Relaxed structures from a DFT study of In on Rh's site at the 1/2⟨110⟩ edge dislocation in Rh (Fm-3m)

They can include metastable forms and reference structures, such as a clean host or a free molecule. Learned potentials proposed many of the starting structures, and made any amorphous part.

The defect in the dipole's cell (InRh743), relaxed in PBEsol with the first 506 atoms held:
744
Lattice="41.6992 0 0 0.0692 26.1953 2.3156 0 0 9.2623" pbc="T T T"
Rh 36.153 1.019 0.745
Rh 14 1.176 0.719
Rh 38.925 1.153 0.724
Rh 0.006 1.285 0.7
Rh 11.214 1.309 0.691
Rh 2.791 1.379 0.671
Rh 5.601 1.407 0.656
Rh 8.422 1.389 0.664
Rh 22.491 7.32 0.716
Rh 25.157 7.276 0.715
Rh 27.825 7.275 0.715
Rh 30.493 7.317 0.715
Rh 19.832 7.403 0.717
Rh 33.156 7.396 0.716
Rh 17.188 7.516 0.725
Rh 35.806 7.503 0.72
Rh 38.43 7.634 0.739
Rh 33.389 0.894 0.767
Rh 14.578 7.658 0.751
Rh 12.017 7.824 0.811
Rh 41.007 7.792 0.788
Rh 1.848 7.905 0.868
Rh 4.384 7.889 0.949
Rh 9.481 7.899 0.9
Rh 6.939 7.875 0.963
Rh 7.033 3.547 1.344
Rh 12.718 3.399 1.441
Rh 1.308 3.503 1.411
Rh 9.903 3.521 1.391
Rh 4.162 3.551 1.354
Rh 31.953 3.004 1.519
Rh 34.696 3.109 1.502
Rh 37.447 3.234 1.481
Rh 15.493 3.253 1.474
Rh 40.213 3.371 1.452
Rh 21.224 9.548 1.485
Rh 23.859 9.484 1.477
Rh 26.498 9.463 1.474
Rh 29.138 9.481 1.477
Rh 31.776 9.541 1.483
Rh 18.597 9.649 1.496
Rh 34.407 9.638 1.492
Rh 15.987 9.783 1.515
Rh 37.022 9.764 1.509
Rh 13.395 9.936 1.548
Rh 39.62 9.91 1.537
Rh 34.248 16.243 1.51
Rh 36.844 16.389 1.54
Rh 0.509 10.043 1.577
Rh 3.093 10.103 1.615
Rh 5.663 10.103 1.632
Rh 8.229 10.099 1.623
Rh 10.809 10.058 1.59
Rh 13.569 16.535 1.557
Rh 39.457 16.518 1.558
Rh 0.388 16.619 1.567
Rh 10.941 16.633 1.568
Rh 3.026 16.684 1.574
Rh 5.665 16.708 1.577
Rh 8.304 16.691 1.575
Rh 5.607 5.671 1.94
Rh 2.731 5.662 2.002
Rh 8.459 5.662 1.965
Rh 11.401 5.601 2.108
Rh 16.992 5.339 2.244
Rh 35.967 5.327 2.25
Rh 14.24 5.472 2.208
Rh 38.702 5.452 2.223
Rh 41.498 5.583 2.156
Rh 30.432 11.698 2.241
Rh 7.062 25.436 2.25
Rh 22.426 5.138 2.272
Rh 25.132 5.09 2.277
Rh 27.836 5.09 2.277
Rh 30.541 5.136 2.273
Rh 19.714 5.225 2.262
Rh 33.25 5.219 2.264
Rh 33.052 11.78 2.257
Rh 35.662 11.901 2.276
Rh 38.263 12.043 2.299
Rh 14.754 12.065 2.305
Rh 12.157 12.201 2.336
Rh 40.862 12.181 2.328
Rh 35.438 18.519 2.309
Rh 38.056 18.652 2.33
Rh 1.667 18.846 2.336
Rh 12.33 18.779 2.334
Rh 40.704 18.763 2.335
Rh 4.334 18.893 2.336
Rh 7.002 18.897 2.336
Rh 9.669 18.858 2.336
Rh 34.92 25 2.33
Rh 37.693 25.135 2.309
Rh 12.598 25.284 2.283
Rh 40.458 25.262 2.287
Rh 1.52 25.368 2.266
Rh 4.286 25.429 2.251
Rh 9.834 25.385 2.261
Rh 1.765 12.274 2.36
Rh 4.365 12.309 2.383
Rh 6.959 12.308 2.386
Rh 9.555 12.281 2.368
Rh 37.538 1.086 3.05
Rh 12.607 1.247 3.021
Rh 40.314 1.221 3.028
Rh 1.398 1.339 3
Rh 4.191 1.401 2.976
Rh 7.014 1.404 2.972
Rh 9.82 1.358 2.991
Rh 23.824 7.293 3.031
Rh 26.491 7.27 3.03
Rh 29.16 7.291 3.031
Rh 21.16 7.357 3.032
Rh 31.826 7.352 3.031
Rh 34.484 7.447 3.033
Rh 18.507 7.456 3.035
Rh 15.878 7.583 3.05
Rh 37.122 7.566 3.042
Rh 34.305 14.039 3.05
Rh 34.77 0.955 3.071
Rh 13.291 7.742 3.093
Rh 39.725 7.71 3.074
Rh 0.58 7.864 3.14
Rh 36.904 14.182 3.078
Rh 13.514 14.338 3.102
Rh 39.507 14.319 3.099
Rh 0.423 14.427 3.116
Rh 10.9 14.44 3.12
Rh 3.044 14.491 3.131
Rh 5.663 14.512 3.139
Rh 8.281 14.496 3.134
Rh 36.52 20.767 3.131
Rh 39.245 20.887 3.111
Rh 0.26 20.987 3.099
Rh 11.084 21.003 3.098
Rh 2.967 21.057 3.092
Rh 5.671 21.086 3.089
Rh 8.376 21.067 3.091
Rh 3.115 7.908 3.229
Rh 10.748 7.88 3.169
Rh 5.66 7.875 3.282
Rh 8.213 7.888 3.255
Rh 2.727 3.541 3.696
Rh 5.598 3.55 3.658
Rh 8.47 3.543 3.677
Rh 11.318 3.47 3.736
Rh 30.584 2.962 3.841
Rh 33.324 3.054 3.827
Rh 16.875 3.184 3.803
Rh 36.07 3.17 3.808
Rh 14.108 3.325 3.774
Rh 38.828 3.302 3.783
Rh 41.604 3.441 3.75
Rh 22.541 9.511 3.796
Rh 25.179 9.468 3.791
Rh 27.818 9.467 3.79
Rh 30.457 9.506 3.795
Rh 19.909 9.594 3.805
Rh 33.093 9.586 3.803
Rh 17.29 9.713 3.82
Rh 35.717 9.698 3.815
Rh 38.323 9.835 3.837
Rh 14.689 9.859 3.846
Rh 35.545 16.317 3.842
Rh 1.567 23.199 3.843
Rh 9.782 23.215 3.841
Rh 4.304 23.256 3.836
Rh 7.043 23.263 3.835
Rh 12.102 10.006 3.884
Rh 40.914 9.983 3.872
Rh 1.802 10.084 3.913
Rh 4.38 10.106 3.942
Rh 6.945 10.101 3.946
Rh 9.517 10.087 3.924
Rh 38.149 16.457 3.866
Rh 12.256 16.589 3.879
Rh 40.77 16.573 3.879
Rh 1.706 16.656 3.886
Rh 4.346 16.701 3.892
Rh 6.985 16.704 3.892
Rh 9.623 16.667 3.887
Rh 35.018 22.852 3.903
Rh 37.778 22.985 3.877
Rh 12.524 23.124 3.856
Rh 40.526 23.104 3.858
Rh 9.921 5.642 4.338
Rh 4.181 5.672 4.271
Rh 7.027 5.668 4.258
Rh 1.252 5.631 4.398
Rh 15.623 5.404 4.545
Rh 12.839 5.542 4.488
Rh 40.089 5.519 4.515
Rh 23.779 5.109 4.591
Rh 26.484 5.084 4.593
Rh 29.188 5.107 4.591
Rh 21.071 5.178 4.583
Rh 31.895 5.173 4.585
Rh 18.355 5.279 4.57
Rh 34.607 5.27 4.573
Rh 37.33 5.388 4.554
Rh 31.743 11.733 4.564
Rh 34.359 11.836 4.581
Rh 16.052 11.989 4.606
Rh 36.964 11.971 4.602
Rh 13.456 12.138 4.636
Rh 39.562 12.115 4.629
Rh 34.145 18.441 4.602
Rh 36.742 18.589 4.638
Rh 39.378 18.711 4.65
Rh 36.308 25.068 4.635
Rh 13.981 25.221 4.61
Rh 39.076 25.2 4.614
Rh 0.14 25.319 4.592
Rh 11.216 25.34 4.587
Rh 2.901 25.405 4.573
Rh 5.673 25.44 4.565
Rh 8.449 25.417 4.569
Rh 0.464 12.235 4.659
Rh 10.856 12.248 4.668
Rh 3.066 12.298 4.689
Rh 5.662 12.311 4.703
Rh 8.256 12.3 4.695
Rh 0.334 18.808 4.651
Rh 11.001 18.823 4.651
Rh 3 18.874 4.652
Rh 5.669 18.9 4.652
Rh 8.336 18.883 4.652
Rh 33.53 24.933 4.658
Rh 0.006 1.285 5.331
Rh 11.214 1.309 5.322
Rh 2.791 1.379 5.302
Rh 5.601 1.407 5.287
Rh 8.422 1.389 5.295
Rh 22.491 7.32 5.347
Rh 25.157 7.276 5.346
Rh 27.825 7.275 5.346
Rh 30.493 7.317 5.347
Rh 19.832 7.403 5.348
Rh 33.156 7.396 5.347
Rh 33.389 0.894 5.398
Rh 36.153 1.019 5.376
Rh 14 1.176 5.35
Rh 38.925 1.153 5.355
Rh 17.188 7.516 5.356
Rh 35.806 7.503 5.351
Rh 38.43 7.634 5.37
Rh 14.578 7.658 5.382
Rh 12.017 7.824 5.443
Rh 41.007 7.792 5.419
Rh 33.005 13.975 5.351
Rh 35.604 14.11 5.38
Rh 14.817 14.272 5.407
Rh 38.204 14.253 5.405
Rh 12.208 14.394 5.427
Rh 40.813 14.378 5.423
Rh 1.733 14.465 5.44
Rh 9.59 14.474 5.443
Rh 37.885 20.829 5.435
Rh 40.603 20.94 5.42
Rh 1.614 21.026 5.41
Rh 9.729 21.04 5.409
Rh 12.44 20.958 5.419
Rh 4.32 21.077 5.406
Rh 7.023 21.083 5.405
Rh 1.848 7.905 5.5
Rh 9.481 7.899 5.531
Rh 4.354 14.506 5.452
Rh 6.972 14.509 5.454
Rh 35.145 20.702 5.464
Rh 4.384 7.889 5.58
Rh 6.939 7.875 5.594
Rh 1.308 3.503 6.042
Rh 7.033 3.547 5.975
Rh 9.903 3.521 6.022
Rh 4.162 3.551 5.985
Rh 34.696 3.109 6.133
Rh 37.447 3.234 6.112
Rh 15.493 3.252 6.105
Rh 12.718 3.399 6.072
Rh 40.213 3.371 6.083
Rh 21.224 9.548 6.116
Rh 23.859 9.484 6.108
Rh 26.498 9.463 6.105
Rh 29.138 9.481 6.108
Rh 31.776 9.541 6.114
Rh 18.597 9.649 6.127
Rh 34.407 9.638 6.123
Rh 15.987 9.783 6.147
Rh 37.022 9.764 6.14
Rh 34.248 16.243 6.141
Rh 5.673 23.266 6.15
Rh 31.953 3.004 6.15
Rh 13.395 9.936 6.179
Rh 39.62 9.91 6.169
Rh 0.509 10.043 6.208
Rh 3.093 10.103 6.246
Rh 10.809 10.058 6.221
Rh 36.844 16.389 6.171
Rh 13.569 16.535 6.188
Rh 39.457 16.518 6.189
Rh 0.388 16.619 6.198
Rh 10.941 16.633 6.199
Rh 3.026 16.684 6.205
Rh 5.665 16.708 6.208
Rh 8.304 16.691 6.206
Rh 36.4 22.92 6.205
Rh 39.153 23.047 6.183
Rh 0.198 23.155 6.166
Rh 2.935 23.233 6.154
Rh 8.413 23.245 6.153
Rh 11.152 23.174 6.163
Rh 5.663 10.103 6.263
Rh 8.229 10.099 6.254
Rh 2.731 5.662 6.633
Rh 5.607 5.671 6.571
Rh 8.459 5.662 6.597
Rh 11.401 5.601 6.739
Rh 14.24 5.472 6.839
Rh 41.498 5.583 6.787
Rh 22.426 5.138 6.903
Rh 25.132 5.09 6.908
Rh 27.836 5.09 6.908
Rh 30.541 5.136 6.904
Rh 19.714 5.225 6.893
Rh 33.25 5.219 6.895
Rh 16.992 5.339 6.875
Rh 35.967 5.327 6.881
Rh 38.702 5.452 6.854
Rh 30.432 11.698 6.872
Rh 33.052 11.78 6.888
Rh 35.662 11.901 6.907
Rh 38.263 12.043 6.93
Rh 14.754 12.065 6.936
Rh 35.438 18.519 6.94
Rh 37.693 25.135 6.94
Rh 12.598 25.284 6.914
Rh 40.458 25.262 6.919
Rh 1.52 25.368 6.897
Rh 4.286 25.429 6.883
Rh 7.062 25.436 6.881
Rh 9.834 25.385 6.892
Rh 12.157 12.201 6.967
Rh 40.862 12.181 6.959
Rh 1.765 12.274 6.991
Rh 4.365 12.309 7.014
Rh 6.959 12.308 7.017
Rh 9.555 12.281 6.999
Rh 38.056 18.652 6.961
Rh 1.667 18.846 6.967
Rh 12.33 18.779 6.965
Rh 40.704 18.763 6.967
Rh 4.334 18.893 6.967
Rh 7.002 18.897 6.967
Rh 9.669 18.858 6.967
Rh 34.92 25 6.961
Rh 1.398 1.339 7.631
Rh 4.191 1.401 7.607
Rh 7.014 1.404 7.603
Rh 9.82 1.358 7.622
Rh 34.77 0.955 7.702
Rh 37.538 1.086 7.681
Rh 12.607 1.247 7.652
Rh 40.314 1.221 7.659
Rh 23.824 7.293 7.662
Rh 26.491 7.27 7.661
Rh 29.16 7.291 7.662
Rh 21.16 7.357 7.663
Rh 31.826 7.352 7.662
Rh 34.484 7.447 7.663
Rh 18.507 7.456 7.666
Rh 15.878 7.583 7.681
Rh 37.122 7.566 7.673
Rh 13.291 7.742 7.723
Rh 39.725 7.71 7.705
Rh 34.305 14.039 7.682
Rh 36.904 14.182 7.709
Rh 13.514 14.338 7.733
Rh 39.507 14.319 7.73
Rh 0.423 14.427 7.747
Rh 39.245 20.887 7.742
Rh 0.26 20.987 7.73
Rh 11.084 21.003 7.729
Rh 2.967 21.057 7.723
Rh 5.671 21.086 7.721
Rh 8.376 21.067 7.722
Rh 0.58 7.864 7.771
Rh 10.748 7.88 7.8
Rh 10.9 14.44 7.751
Rh 3.044 14.491 7.762
Rh 5.663 14.512 7.77
Rh 8.281 14.496 7.765
Rh 36.52 20.767 7.763
Rh 3.115 7.909 7.86
Rh 5.66 7.875 7.913
Rh 8.213 7.888 7.885
Rh 2.727 3.541 8.327
Rh 5.598 3.55 8.288
Rh 8.47 3.543 8.308
Rh 16.874 3.183 8.434
Rh 36.07 3.17 8.439
Rh 14.108 3.325 8.405
Rh 38.828 3.302 8.414
Rh 41.604 3.441 8.381
Rh 11.318 3.469 8.366
Rh 22.541 9.511 8.427
Rh 25.179 9.468 8.421
Rh 27.818 9.467 8.421
Rh 30.457 9.506 8.426
Rh 19.909 9.594 8.436
Rh 33.093 9.586 8.434
Rh 35.717 9.698 8.446
Rh 30.584 2.962 8.472
Rh 33.324 3.054 8.457
Rh 17.29 9.713 8.451
Rh 38.323 9.835 8.468
Rh 14.689 9.859 8.477
Rh 12.102 10.006 8.515
Rh 40.914 9.983 8.503
Rh 1.802 10.084 8.544
Rh 35.545 16.317 8.473
Rh 38.149 16.457 8.497
Rh 12.256 16.589 8.51
Rh 40.77 16.573 8.51
Rh 1.706 16.656 8.517
Rh 4.346 16.701 8.523
Rh 6.985 16.704 8.523
Rh 9.623 16.667 8.518
Rh 35.018 22.852 8.534
Rh 37.778 22.985 8.508
Rh 12.524 23.124 8.487
Rh 40.526 23.104 8.489
Rh 1.567 23.199 8.474
Rh 9.782 23.215 8.472
Rh 4.304 23.256 8.467
Rh 7.043 23.263 8.466
Rh 4.38 10.106 8.573
Rh 6.945 10.101 8.577
Rh 9.517 10.087 8.555
Rh 4.181 5.672 8.902
Rh 7.027 5.668 8.889
Rh 1.251 5.631 9.029
Rh 9.921 5.642 8.969
Rh 12.839 5.542 9.119
Rh 40.089 5.519 9.145
Rh 23.779 5.109 9.221
Rh 26.484 5.084 9.224
Rh 29.188 5.107 9.222
Rh 21.071 5.178 9.214
Rh 31.895 5.173 9.216
Rh 18.355 5.279 9.201
Rh 34.607 5.27 9.204
Rh 15.623 5.404 9.176
Rh 37.33 5.388 9.185
Rh 31.743 11.733 9.195
Rh 34.359 11.836 9.212
Rh 16.052 11.989 9.237
Rh 36.964 11.971 9.233
Rh 34.145 18.441 9.233
Rh 13.981 25.221 9.241
Rh 39.076 25.2 9.245
Rh 0.14 25.319 9.223
Rh 11.216 25.34 9.218
Rh 2.901 25.405 9.204
Rh 5.673 25.44 9.196
Rh 8.449 25.417 9.2
Rh 13.456 12.138 9.266
Rh 39.562 12.115 9.259
Rh 0.464 12.235 9.29
Rh 10.856 12.248 9.299
Rh 3.066 12.298 9.32
Rh 5.662 12.311 9.334
Rh 8.256 12.3 9.326
Rh 36.742 18.589 9.269
Rh 39.378 18.711 9.28
Rh 0.334 18.808 9.282
Rh 11.001 18.823 9.282
Rh 3 18.874 9.282
Rh 5.669 18.9 9.283
Rh 8.336 18.883 9.282
Rh 33.53 24.933 9.288
Rh 36.308 25.068 9.266
Rh 33.005 13.975 9.982
Rh 35.604 14.11 10.011
Rh 14.817 14.272 10.038
Rh 38.204 14.253 10.035
Rh 1.614 21.026 10.041
Rh 9.729 21.04 10.04
Rh 12.44 20.958 10.05
Rh 4.32 21.078 10.036
Rh 7.023 21.083 10.036
Rh 12.208 14.394 10.057
Rh 40.813 14.378 10.054
Rh 1.733 14.465 10.071
Rh 4.354 14.506 10.083
Rh 6.972 14.509 10.085
Rh 9.59 14.474 10.074
Rh 35.145 20.702 10.095
Rh 37.885 20.829 10.066
Rh 40.603 20.94 10.051
Rh 36.4 22.92 10.836
Rh 39.153 23.047 10.813
Rh 0.198 23.155 10.796
Rh 2.935 23.233 10.785
Rh 8.413 23.245 10.784
Rh 11.152 23.174 10.794
Rh 5.673 23.266 10.781
Rh 16.775 1.04 0.741
Rh 25.08 0.733 0.792
Rh 27.859 0.736 0.795
Rh 22.315 0.795 0.778
Rh 30.631 0.797 0.787
Rh 19.548 0.905 0.759
Rh 23.947 16.066 1.439
Rh 26.514 16.054 1.424
Rh 29.082 16.06 1.437
Rh 23.739 2.929 1.525
Rh 26.477 2.902 1.529
Rh 29.214 2.93 1.528
Rh 20.999 3.009 1.514
Rh 18.252 3.121 1.497
Rh 21.361 16.107 1.477
Rh 31.663 16.114 1.472
Rh 18.778 16.26 1.515
Rh 16.183 16.407 1.542
Rh 25.256 18.277 2.112
Rh 27.798 18.27 2.107
Rh 22.575 11.7 2.244
Rh 25.195 11.659 2.232
Rh 27.813 11.658 2.231
Rh 22.695 18.212 2.216
Rh 30.331 18.259 2.178
Rh 19.957 11.787 2.261
Rh 17.351 11.917 2.279
Rh 20.172 18.375 2.265
Rh 32.867 18.361 2.257
Rh 17.597 18.537 2.313
Rh 14.976 18.669 2.33
Rh 18.129 25.024 2.325
Rh 15.362 25.158 2.304
Rh 23.719 24.773 2.368
Rh 26.564 24.776 2.395
Rh 29.364 24.792 2.381
Rh 20.904 24.898 2.351
Rh 32.144 24.875 2.355
Rh 15.388 1.108 3.046
Rh 21.311 13.924 3.025
Rh 23.915 13.863 2.995
Rh 26.51 13.85 2.983
Rh 29.105 13.865 2.993
Rh 31.706 13.923 3.02
Rh 26.471 0.727 3.112
Rh 20.932 0.845 3.085
Rh 23.697 0.751 3.104
Rh 29.248 0.761 3.109
Rh 32.011 0.841 3.093
Rh 18.162 0.971 3.066
Rh 18.713 14.054 3.055
Rh 16.117 14.201 3.081
Rh 16.504 20.786 3.126
Rh 13.791 20.905 3.108
Rh 33.759 20.636 3.174
Rh 19.262 20.653 3.16
Rh 22.13 20.519 3.344
Rh 30.893 20.531 3.298
Rh 27.975 20.492 3.416
Rh 25.151 20.486 3.455
Rh 25.231 16.058 3.745
Rh 27.797 16.054 3.743
Rh 25.107 2.909 3.843
Rh 27.845 2.91 3.844
Rh 22.37 2.965 3.835
Rh 19.627 3.062 3.821
Rh 22.656 16.061 3.782
Rh 30.372 16.077 3.768
Rh 20.071 16.181 3.814
Rh 32.956 16.172 3.806
Rh 17.483 16.335 3.846
Rh 14.879 16.475 3.867
Rh 20.799 22.726 3.923
Rh 32.246 22.717 3.936
Rh 18.022 22.873 3.894
Rh 15.266 23.007 3.874
Rh 23.654 22.605 3.97
Rh 26.558 22.621 4.014
Rh 29.421 22.626 3.987
Rh 26.522 18.28 4.414
Rh 26.504 11.655 4.545
Rh 21.441 18.291 4.548
Rh 23.975 18.265 4.456
Rh 29.065 18.257 4.452
Rh 31.597 18.294 4.536
Rh 21.265 11.738 4.569
Rh 23.885 11.674 4.553
Rh 29.123 11.672 4.551
Rh 18.653 11.849 4.585
Rh 18.892 18.461 4.61
Rh 16.292 18.605 4.639
Rh 13.656 18.727 4.648
Rh 16.747 25.09 4.63
Rh 22.321 24.819 4.665
Rh 25.126 24.758 4.691
Rh 27.962 24.769 4.707
Rh 30.753 24.824 4.684
Rh 19.525 24.95 4.653
Rh 22.613 13.89 5.325
Rh 25.213 13.855 5.301
Rh 27.807 13.854 5.301
Rh 30.405 13.887 5.321
Rh 25.082 0.733 5.423
Rh 27.861 0.737 5.427
Rh 22.312 0.796 5.409
Rh 30.63 0.795 5.417
Rh 19.548 0.905 5.39
Rh 16.776 1.039 5.371
Rh 20.011 13.985 5.357
Rh 17.416 14.128 5.384
Rh 15.149 20.848 5.432
Rh 20.612 20.581 5.503
Rh 32.343 20.576 5.538
Rh 17.867 20.722 5.454
Rh 23.674 20.504 5.718
Rh 26.582 20.496 5.738
Rh 29.425 20.503 5.688
Rh 21 3.009 6.145
Rh 18.251 3.122 6.128
Rh 21.364 16.119 6.112
Rh 23.95 16.059 6.074
Rh 26.516 16.057 6.057
Rh 29.083 16.06 6.067
Rh 31.664 16.115 6.102
Rh 18.779 16.261 6.147
Rh 23.739 2.93 6.157
Rh 26.476 2.902 6.16
Rh 29.215 2.931 6.159
Rh 16.184 16.408 6.174
Rh 22.201 22.645 6.247
Rh 19.402 22.808 6.228
Rh 33.636 22.784 6.234
Rh 16.641 22.943 6.2
Rh 13.892 23.068 6.179
Rh 25.115 22.609 6.322
Rh 27.996 22.625 6.326
Rh 30.84 22.66 6.275
Rh 25.248 18.283 6.737
Rh 27.798 18.271 6.738
Rh 22.711 18.253 6.81
Rh 30.331 18.258 6.809
Rh 22.575 11.699 6.875
Rh 25.195 11.659 6.863
Rh 27.813 11.659 6.862
Rh 19.957 11.789 6.892
Rh 17.351 11.918 6.911
Rh 20.177 18.379 6.903
Rh 32.867 18.361 6.888
Rh 17.599 18.538 6.944
Rh 15.362 25.158 6.935
Rh 14.977 18.669 6.961
Rh 23.716 24.786 6.986
Rh 26.541 24.761 7.017
Rh 29.36 24.789 7.012
Rh 20.926 24.88 6.973
Rh 32.142 24.874 6.985
Rh 18.134 25.022 6.956
Rh 23.914 13.861 7.625
Rh 26.51 13.852 7.614
Rh 29.105 13.865 7.624
Rh 26.47 0.728 7.74
Rh 20.929 0.849 7.714
Rh 23.696 0.753 7.733
Rh 29.248 0.761 7.738
Rh 32.01 0.841 7.723
Rh 18.162 0.971 7.695
Rh 15.387 1.108 7.676
Rh 21.311 13.926 7.656
Rh 31.706 13.923 7.651
Rh 18.714 14.056 7.687
Rh 16.118 14.202 7.712
Rh 13.789 20.905 7.739
Rh 22.042 20.514 7.849
Rh 33.757 20.636 7.806
Rh 19.252 20.658 7.785
Rh 16.504 20.786 7.754
Rh 30.892 20.531 7.926
Rh 25.169 20.497 8.032
Rh 27.981 20.496 8.037
Rh 25.238 16.035 8.376
Rh 22.655 16.068 8.404
Rh 27.8 16.058 8.375
Rh 30.372 16.077 8.399
Rh 20.073 16.185 8.445
Rh 32.956 16.172 8.438
Rh 25.108 2.908 8.475
Rh 27.846 2.91 8.476
Rh 22.37 2.963 8.467
Rh 19.626 3.064 8.453
Rh 17.484 16.336 8.477
Rh 14.879 16.475 8.498
Rh 18.02 22.874 8.528
Rh 15.264 23.007 8.504
Rh 23.63 22.639 8.56
Rh 29.425 22.628 8.621
Rh 20.811 22.73 8.56
Rh 32.244 22.717 8.567
Rh 26.554 22.621 8.65
Rh 26.522 18.284 9.041
Rh 23.989 18.227 9.06
Rh 29.067 18.258 9.085
Rh 21.265 11.738 9.199
Rh 23.885 11.673 9.184
Rh 26.505 11.653 9.176
Rh 29.124 11.672 9.182
Rh 18.652 11.848 9.216
Rh 21.454 18.301 9.186
Rh 31.598 18.293 9.167
Rh 18.895 18.465 9.242
Rh 16.292 18.605 9.27
Rh 13.656 18.728 9.279
Rh 22.319 24.823 9.305
Rh 25.119 24.755 9.326
Rh 27.958 24.77 9.332
Rh 30.753 24.825 9.315
Rh 19.525 24.952 9.28
Rh 16.746 25.091 9.261
Rh 25.213 13.85 9.935
Rh 27.807 13.853 9.932
Rh 22.613 13.889 9.956
Rh 30.405 13.887 9.952
Rh 20.011 13.981 9.986
Rh 17.416 14.128 10.015
Rh 20.592 20.575 10.127
Rh 17.857 20.722 10.086
Rh 15.149 20.848 10.062
Rh 32.336 20.577 10.171
In 23.604 20.516 10.312
Rh 29.435 20.507 10.318
Rh 26.613 20.494 10.368
Rh 16.64 22.944 10.832
Rh 13.891 23.068 10.811
Rh 22.163 22.696 10.906
Rh 30.842 22.664 10.909
Rh 19.4 22.803 10.855
Rh 33.636 22.783 10.864
Rh 25.164 22.646 10.965
Rh 27.998 22.625 10.955
